Relaxed structures from a DFT study of interstitial Al in Al2Ca (Fd-3m)

They can include metastable forms and reference structures, such as a clean host or a free molecule. Learned potentials proposed many of the starting structures, and made any amorphous part.

A periodic cell (64 Al and 32 Ca atoms), relaxed in r2SCAN:
96
Lattice="7.9829 7.9829 7.9829 -7.9829 7.9829 7.9829 -7.9829 -7.9829 7.9829" pbc="T T T"
Al -0.998 -0.998 0.998
Al 0.998 0.998 0.998
Ca -1.996 1.996 1.996
Al -2.994 -0.998 2.994
Al 0.998 2.994 2.994
Ca -3.992 -3.991 3.991
Ca 0 0 3.991
Ca -3.991 3.991 3.991
Ca 3.991 3.991 3.991
Al -4.989 -0.998 4.989
Al -2.994 0.998 4.989
Al -0.998 2.994 4.989
Al 0.998 4.989 4.989
Ca -5.987 -5.987 5.987
Ca -1.996 -1.996 5.987
Ca -5.987 1.996 5.987
Ca 1.996 1.996 5.987
Ca -1.996 5.987 5.987
Ca 5.987 5.987 5.987
Al -4.989 -2.994 6.985
Al -6.985 -0.998 6.985
Al -0.998 0.998 6.985
Al -2.994 2.994 6.985
Al -4.989 4.989 6.985
Al 2.994 4.989 6.985
Al -6.985 6.985 6.985
Al 0.998 6.985 6.985
Ca -7.983 -3.991 7.983
Ca -3.992 0 7.983
Ca -7.983 3.991 7.983
Ca 0 3.992 7.983
Ca -3.991 7.983 7.983
Ca 3.991 7.983 7.983
Al -4.989 -4.989 8.981
Al -2.994 -2.994 8.981
Al -8.981 -0.998 8.981
Al -0.998 -0.998 8.981
Al -6.985 0.998 8.981
Al 0.998 0.998 8.981
Al -4.989 2.994 8.981
Al 2.994 2.994 8.981
Al -2.994 4.989 8.981
Al 4.989 4.989 8.981
Al -0.998 6.985 8.981
Al 0.998 8.981 8.981
Ca -5.987 -1.996 9.979
Ca -9.979 1.996 9.979
Ca -1.996 1.996 9.979
Ca -5.987 5.987 9.979
Ca 1.996 5.987 9.979
Ca -1.996 9.979 9.979
Al -8.981 -2.994 10.976
Al -10.976 -0.998 10.976
Al -2.994 -0.998 10.976
Al -4.989 0.998 10.976
Al -6.985 2.994 10.977
Al 0.998 2.994 10.976
Al -8.981 4.989 10.976
Al -0.998 4.989 10.976
Al -2.994 6.985 10.976
Al -4.989 8.981 10.976
Al 2.994 8.981 10.976
Al 0.998 10.976 10.976
Ca -7.983 0 11.974
Ca 0 0 11.974
Ca -3.991 3.992 11.974
Ca 0 7.983 11.974
Al -12.972 -0.998 12.972
Al -4.989 -0.998 12.972
Al -10.976 0.998 12.972
Al -2.994 0.998 12.972
Al -8.981 2.994 12.972
Al -0.998 2.994 12.972
Al -6.985 4.989 12.972
Al 0.998 4.989 12.972
Al -4.989 6.985 12.972
Al -2.994 8.981 12.972
Al -0.998 10.976 12.972
Al 0.998 12.972 12.972
Ca -5.987 1.996 13.97
Ca -1.996 5.987 13.97
Al -8.981 0.998 14.968
Al -0.998 0.998 14.968
Al -10.976 2.994 14.968
Al -2.994 2.994 14.968
Al -4.989 4.989 14.968
Al -6.985 6.985 14.968
Al -0.998 8.981 14.968
Al -2.994 10.976 14.968
Ca -7.983 3.992 15.966
Ca -3.991 7.983 15.966
Al -4.989 2.994 16.964
Al -2.994 4.989 16.964
Ca -5.987 5.987 17.962
Al -8.981 4.989 18.959
Al -4.989 8.981 18.959

A periodic cell (65 Al and 32 Ca atoms), relaxed in r2SCAN:
97
Lattice="7.9829 7.9829 7.9829 -7.9829 7.9829 7.9829 -7.9829 -7.9829 7.9829" pbc="T T T"
Al 0.935 0.935 0.935
Al -1.012 -1.012 1.039
Al 0.632 2.875 2.874
Al -3.014 -1.005 3.016
Ca -3.992 -3.991 3.999
Ca -0.043 -0.042 3.995
Ca -3.982 3.991 3.991
Al -4.997 -0.999 5
Al -3.005 0.985 5.002
Al -1.015 2.993 4.999
Al 1.121 4.954 4.955
Ca 2.04 2.043 5.888
Ca -2.003 -2.003 6.012
Ca -5.961 1.98 6.001
Ca -1.972 5.981 5.981
Al -4.991 -2.984 6.967
Al -6.989 -1.01 6.991
Al -0.991 0.995 6.973
Al -2.983 2.985 6.984
Al -4.966 4.968 6.977
Al -6.945 6.97 6.97
Al 0.99 7.011 7.011
Al 2.962 5.038 7.096
Ca -3.988 7.941 7.941
Ca -3.993 -0.021 8.004
Ca -7.975 3.969 7.991
Ca 0.02 3.991 7.964
Ca 3.969 7.992 7.993
Al -5.113 -5.111 8.604
Al 1.009 1.009 8.949
Al -8.975 -1.01 8.978
Al -0.973 -0.973 8.974
Al -6.974 0.966 8.992
Al -4.986 2.974 8.987
Al 2.989 2.99 8.981
Al -2.982 4.976 8.967
Al 5.002 5.002 9.007
Al -1.01 6.992 8.978
Al 0.967 8.992 8.992
Ca -6.02 5.885 9.945
Ca 5.892 9.948 9.948
Ca -5.94 -2.099 10.027
Ca -9.965 1.98 10.004
Ca -1.982 2.021 9.963
Ca 1.979 6.001 10.005
Ca -2.089 10.023 10.021
Al -2.945 -0.888 10.946
Al -5.115 8.597 10.852
Al -8.998 -2.984 10.976
Al -10.966 -0.999 10.969
Al -4.994 0.998 10.973
Al -6.979 2.975 10.98
Al 1.005 2.997 10.958
Al -8.989 4.968 10.999
Al -1 5 10.969
Al -2.983 6.966 10.974
Al 2.976 8.988 10.981
Al 0.999 10.973 10.973
Al -4.891 11.047 11.059
Ca -7.963 -0.019 11.974
Ca 0.009 0.009 11.952
Ca -3.992 3.998 11.974
Ca -0.02 8.004 11.974
Ca -3.406 -3.4 12.565
Al -3.038 9.114 12.926
Al -12.95 -1.005 12.951
Al -5.021 -0.887 13.022
Al -10.965 0.984 12.96
Al -2.981 1.024 12.985
Al -8.983 2.986 12.983
Al -1.006 3.016 12.951
Al -6.999 4.977 12.984
Al 0.984 5.001 12.96
Al -4.992 6.966 12.982
Al -0.889 10.947 13.019
Al 1.025 12.985 12.985
Ca 1.963 1.963 13.871
Ca -6.004 2.022 13.984
Ca -2.004 6.012 13.962
Ca -1.827 -1.823 14.141
Al -10.967 2.992 14.95
Al -8.993 0.995 14.975
Al -1.012 1.039 14.954
Al -3.014 3.016 14.961
Al -4.996 5 14.967
Al -6.988 6.991 14.956
Al -0.973 8.974 14.992
Al -2.947 10.946 15.077
Ca -0.043 3.995 15.924
Ca -3.993 8.004 15.945
Ca -8.002 3.991 15.987
Al -5.007 2.998 16.971
Al -3.005 5.001 16.951
Al -11.016 4.947 17.093
Ca -5.961 6.001 17.945
Al -8.871 5.037 18.93
Al -4.985 8.988 18.941

A periodic cell (65 Al and 32 Ca atoms), relaxed in r2SCAN:
97
Lattice="7.9829 7.9829 7.9829 -7.9829 7.9829 7.9829 -7.9829 -7.9829 7.9829" pbc="T T T"
Al 1.993 1.996 1.996
Al 0.62 3.369 3.369
Ca 0.051 0.051 3.94
Ca 3.938 3.939 3.94
Al -3.006 0.999 4.99
Al -1.147 3.025 5.138
Al 0.965 5.136 5.138
Ca -1.947 -1.947 5.939
Ca 5.938 5.938 5.939
Ca -5.988 1.995 5.988
Ca 1.995 1.995 5.992
Ca -2.045 6.036 6.037
Al -4.958 -2.846 6.838
Al -6.985 -0.987 6.985
Al -0.999 0.998 6.997
Al -3.036 2.999 7.027
Al -4.991 4.977 6.984
Al 2.992 4.989 6.997
Al 0.991 7.027 7.027
Ca -7.932 -4.043 8.035
Ca -3.987 0.031 7.979
Ca -0.005 3.995 8.015
Ca -4.043 8.034 8.034
Ca 3.959 7.978 7.979
Al -4.614 -4.614 8.605
Al -7.361 8.603 8.605
Al -2.846 -2.846 8.949
Al 6.836 6.837 8.949
Al -8.982 -0.987 8.982
Al -0.956 -0.956 8.975
Al -6.969 0.991 8.997
Al 1.013 1.014 8.974
Al -5.006 3 8.997
Al 2.977 2.977 8.975
Al 4.947 4.947 8.975
Al -2.994 4.977 8.982
Al -0.987 6.984 8.982
Al 0.99 8.997 8.997
Ca -5.988 -1.992 9.979
Ca -9.979 1.995 9.979
Ca -1.996 1.995 9.979
Ca -5.987 5.982 9.979
Ca 1.995 5.987 9.979
Ca -1.991 9.978 9.979
Ca 5.982 9.978 9.979
Al -9.13 -2.846 11.008
Al -2.993 -0.987 10.976
Al -5.006 0.991 10.961
Al -6.97 3 10.961
Al 1.014 2.977 10.984
Al -0.956 4.947 10.983
Al -8.982 4.977 10.976
Al -2.846 6.837 11.008
Al 4.977 6.984 10.976
Al 3 8.996 10.961
Al 0.99 10.96 10.96
Al -4.614 8.606 11.352
Ca -0.005 -0.005 11.943
Ca 3.995 3.996 11.943
Ca -7.988 0.031 11.979
Ca -3.988 3.96 11.979
Ca 0.031 7.978 11.979
Ca 3.96 11.978 11.979
Al -3.036 0.991 12.931
Al -8.939 2.999 12.93
Al 2.999 7.027 12.93
Al 0.991 12.929 12.93
Al -4.991 -0.987 12.973
Al -10.976 0.999 12.961
Al -0.999 2.992 12.961
Al -6.985 4.978 12.973
Al 0.998 4.989 12.961
Al -0.987 10.975 12.973
Al -4.958 6.837 13.12
Al -2.846 8.948 13.121
Ca -5.988 1.995 13.97
Ca 1.995 1.995 13.966
Ca -1.948 5.938 14.019
Al -1.147 0.966 14.821
Al -10.829 3.025 14.82
Al 0.966 14.819 14.819
Al -8.97 0.999 14.967
Al -3.006 2.992 14.968
Al -4.984 4.947 15.011
Al -6.985 6.984 14.98
Al -0.957 8.974 15.01
Al -2.994 10.975 14.98
Ca -7.952 3.996 15.962
Ca -3.988 7.978 15.998
Ca -0.005 11.943 15.962
Al -4.983 2.977 16.98
Al -3.006 4.989 16.965
Ca -5.988 5.987 17.962
Al -8.97 4.989 18.959
Al -3.037 7.027 18.966
Al -5.006 8.997 18.967
Al -4.991 6.984 20.944

A periodic cell (65 Al and 32 Ca atoms), relaxed in r2SCAN:
97
Lattice="7.9829 7.9829 7.9829 -7.9829 7.9829 7.9829 -7.9829 -7.9829 7.9829" pbc="T T T"
Al -3.009 -0.988 3.01
Ca -3.996 -3.99 4.014
Ca -0.046 0.019 4.037
Al -3.018 0.997 5
Al -1.016 2.975 5.007
Ca -2.006 -1.998 5.997
Ca 1.96 2.05 6.089
Al -5.023 4.902 6.94
Al -4.994 -2.954 6.978
Al -1.009 0.997 7.009
Al -2.984 2.989 6.975
Al 3.013 5.019 7.009
Ca -3.995 0.014 7.986
Ca -7.966 4.033 7.987
Ca 0.005 4.005 8.008
Al -2.988 -2.954 8.985
Al -1.003 -0.986 8.991
Al -6.981 1.038 8.98
Al 1.001 1.016 9.002
Al -4.997 3.015 8.988
Al 2.994 3.009 9.002
Al -2.949 4.901 9.014
Al 4.997 5.013 8.991
Al -0.891 6.959 9.014
Al 6.964 6.998 8.985
Al -7.364 -6.84 9.106
Al -5.115 -4.593 9.106
Ca -5.945 6.108 9.936
Ca -6.023 -1.875 10.013
Ca -1.986 1.992 9.998
Ca 2.018 5.996 9.998
Al -8.999 -2.957 10.938
Al -3.037 7.047 10.851
Al -7.052 -4.904 11.042
Al -2.985 -0.964 10.993
Al -4.989 1.038 10.972
Al -6.978 3.047 10.969
Al 1.005 3.005 11.011
Al -8.978 5.023 10.982
Al -0.977 4.987 10.987
Al 2.972 8.999 10.972
Al -5.115 9.126 11.354
Ca -3.991 -3.927 12.019
Ca -7.978 0.045 11.969
Ca 0.017 0.023 11.997
Ca -3.996 4.033 11.957
Ca -0.023 8.006 11.957
Al -10.932 1.051 12.865
Al -6.948 -2.957 12.99
Al -4.97 -0.955 12.982
Al -2.986 1.027 12.976
Al -8.959 3.023 12.95
Al -0.995 3.019 12.987
Al -6.992 5.023 12.969
Al 0.991 5.005 12.987
Al -4.994 6.998 12.993
Al 2.983 6.997 12.976
Al -2.987 9.004 12.993
Al -1.013 11.002 12.969
Ca -9.811 -2.145 13.802
Ca -2.006 6.016 13.949
Ca -1.975 -1.966 13.98
Ca -5.965 2.034 13.959
Ca 1.976 9.975 13.959
Ca -13.928 1.972 14.072
Al -8.874 1.051 14.923
Al -6.962 -0.989 14.958
Al -14.843 -0.936 15.011
Al -1.019 1.021 14.961
Al -11.02 2.888 15.011
Al -3.009 3.029 14.959
Al -5 5.013 14.96
Al -7.002 6.995 14.983
Al 0.981 7.019 14.959
Al -1.003 9.011 14.96
Al -2.985 11.012 14.983
Ca -11.387 -0.567 15.379
Ca -3.987 0.022 15.969
Ca -8.006 3.993 15.97
Ca -0.046 4.056 15.965
Ca -3.995 8.005 15.961
Al -12.892 0.935 16.882
Al -3.018 5.019 16.944
Al -1.009 7.028 16.944
Al -6.988 1.024 16.971
Al -5.011 3.009 16.963
Ca -10.081 1.972 17.919
Ca -6.007 5.996 17.938
Ca -1.985 10.017 17.938
Ca -2.098 2.05 17.996
Al -2.984 6.994 18.935
Al -7.02 3.005 18.952
Al -8.996 5.005 18.965
Al -4.997 9.007 18.962
Ca -4.017 4.005 19.951
Al -5.023 6.959 20.848
Al -6.996 4.987 20.933

A periodic cell (65 Al and 32 Ca atoms), relaxed in r2SCAN:
97
Lattice="7.9829 7.9829 7.9829 -7.9829 7.9829 7.9829 -7.9829 -7.9829 7.9829" pbc="T T T"
Al -0.943 -0.944 1.035
Ca -1.991 2 2.025
Al 0.831 0.83 2.146
Ca -3.988 3.985 3.987
Ca -0.215 -0.215 4.399
Al -3.036 1.014 5.027
Al -1.036 2.996 5.032
Al 0.994 5.01 5.021
Ca 1.982 1.981 5.969
Ca 5.973 5.972 5.984
Ca -2.057 -2.058 6.058
Al -5.002 -2.975 6.97
Al -3.01 3 7.008
Al -4.97 4.972 6.971
Al 2.999 4.999 6.982
Al 1 6.999 6.998
Al -1.027 1.015 7.07
Al -6.818 -6.818 7.827
Ca -4.002 0.002 7.991
Ca -7.979 3.979 7.997
Ca -0.002 3.999 7.976
Ca 3.98 7.986 7.997
Al -5.044 -5.045 8.941
Al -3.005 -3.005 8.986
Al -1.01 -1.011 9.009
Al -6.985 0.998 8.98
Al 0.998 0.997 8.98
Al -4.988 2.997 8.987
Al 3.007 3.006 8.951
Al -3.001 4.997 8.98
Al 5.001 5 8.974
Al -1.002 6.984 8.973
Al 0.998 8.981 8.98
Ca -5.99 -1.985 9.963
Ca -9.967 1.994 9.969
Ca -2.003 1.998 9.984
Ca -5.982 5.991 10.008
Ca 1.994 5.998 9.969
Al 0.981 3.023 10.89
Al -6.977 -4.8 11.049
Al -8.999 -2.977 10.989
Al -3.003 -1.003 10.978
Al -5.003 0.995 10.962
Al -6.979 2.991 10.982
Al -8.967 4.971 10.99
Al -1.004 5.006 10.952
Al -2.976 6.966 10.989
Al 4.971 6.998 10.99
Al -4.799 8.989 11.049
Al 2.992 8.986 10.982
Al 0.996 10.963 10.962
Ca 4.054 4.054 11.901
Ca -3.977 -3.977 11.976
Ca -7.973 -0.008 11.97
Ca 0.015 0.014 11.992
Ca -3.997 3.994 11.97
Ca -0.008 7.992 11.97
Al -10.933 0.981 12.933
Al -3.015 1.002 12.939
Al -0.999 3.032 12.929
Al 0.982 5.032 12.933
Al -4.991 -0.996 12.971
Al -8.971 2.984 12.971
Al -6.969 4.947 13.01
Al -4.987 6.946 13.014
Al 2.985 6.994 12.971
Al -2.972 8.976 13.004
Al -0.996 10.975 12.971
Ca 2.213 2.212 13.56
Ca -9.981 -1.99 13.973
Ca -5.979 1.986 13.973
Ca -1.989 5.984 13.973
Ca 1.987 9.987 13.973
Al -1.189 0.989 14.894
Al 0.99 14.776 14.894
Al -8.978 0.992 14.961
Al -10.957 2.98 14.953
Al -3.01 3.013 14.954
Al -4.982 4.972 14.99
Al 0.993 6.987 14.961
Al -0.984 8.983 14.981
Al -2.983 10.981 14.965
Al -6.967 6.955 15.053
Ca -11.979 -0.005 15.935
Ca -0.004 3.987 15.935
Ca -7.981 3.981 15.974
Ca -3.983 7.98 15.959
Al -4.985 2.994 16.97
Al -2.985 4.981 16.963
Al -0.998 6.981 16.956
Ca -9.967 1.992 17.946
Ca -5.985 5.979 17.967
Al -2.976 6.978 18.935
Al -4.959 8.963 18.872
Al -8.986 4.979 18.961
Al -6.98 4.968 20.922
Al -4.95 6.983 20.912
